Relaxed surfaces of WSi12As6 (R-3)

Miller indices refer to the conventional cell with roughly a = 6.5 Å, c = 32.7 Å. A slab's termination, or an adsorbate's site, needn't be the most stable one. Unless it was free, the lattice is the bulk crystal's, which may come from another functional.

A (01-18) slab (24 As, 48 Si and 4 W atoms), relaxed in r2SCAN with the first 27 atoms held:
76
Lattice="6.505 0 0 0 18.7925 0 0 0 27.8377" pbc="T T F"
Si 4.343 0.599 11.472
Si 0.937 12.098 11.509
Si 5.456 17.432 11.949
Si 2.317 5.564 12.19
As 5.365 13.067 12.189
As 0.961 3.595 12.261
Si 4.632 10.802 12.482
Si 1.113 17.939 12.563
Si 2.14 15.921 13.085
Si 5.126 4.266 13.165
As 2.292 11.473 13.387
As 4.393 2.001 13.459
Si 0.936 9.504 13.458
Si 4.302 16.429 13.698
Si 2.315 2.97 14.139
Si 5.414 14.469 14.176
As 1.151 0.671 14.459
W 3.253 5.282 14.516
As 5.354 9.894 14.574
Si 4.19 7.594 14.893
Si 1.091 14.888 14.856
Si 2.203 12.928 15.334
Si 5.569 1.06 15.575
As 2.112 8.564 15.574
As 4.213 17.884 15.645
Si 1.379 6.299 15.867
Si 4.365 13.436 15.948
As 0.601 17.926 7.408
As 4.787 0.228 7.876
Si 2.102 3.467 8.44
As 1.342 10.477 8.401
Si 5.356 5.849 8.464
Si 0.719 15.924 8.544
Si 2.67 17.625 8.885
Si 0.996 5.397 9.027
As 4.607 9.427 9.082
Si 4.269 3.843 9.204
W 2.915 15.014 9.219
Si 5.944 11.347 9.406
Si 2.307 12.592 9.517
Si 5.341 1.748 9.656
Si 4.776 13.417 9.838
As 5.224 15.793 9.917
Si 1.071 2.233 10.183
As 1.66 7.177 10.441
Si 5.607 7.409 10.364
Si 2.823 10.379 10.512
Si 2.175 0.203 10.758
W 0.342 9.541 10.904
As 4.429 5.275 11.166
As 1.632 14.683 11.188
Si 5.417 11.352 16.385
Si 1.958 18.44 16.413
As 5.59 7.038 16.729
As 0.998 16.328 16.819
Si 4.189 5.078 16.857
Si 1.065 11.854 17.083
Si 5.564 17.676 17.64
Si 2.205 9.909 17.722
W 0.029 1.206 17.84
As 2.085 5.487 18.011
Si 0.644 3.521 18.219
Si 4.461 10.328 18.227
Si 4.87 14.07 18.165
Si 4.528 2.112 18.762
Si 5.663 8.314 18.84
Si 1.69 18.57 18.875
As 0.451 13.228 18.961
As 5.124 4.504 19.078
Si 2.096 16.234 19.124
As 4.504 16.163 19.202
Si 2.622 7.195 19.53
As 2.237 1.962 19.678
Si 1.247 9.044 19.663
As 4.734 12.231 19.71
Si 4.713 6.678 20.345
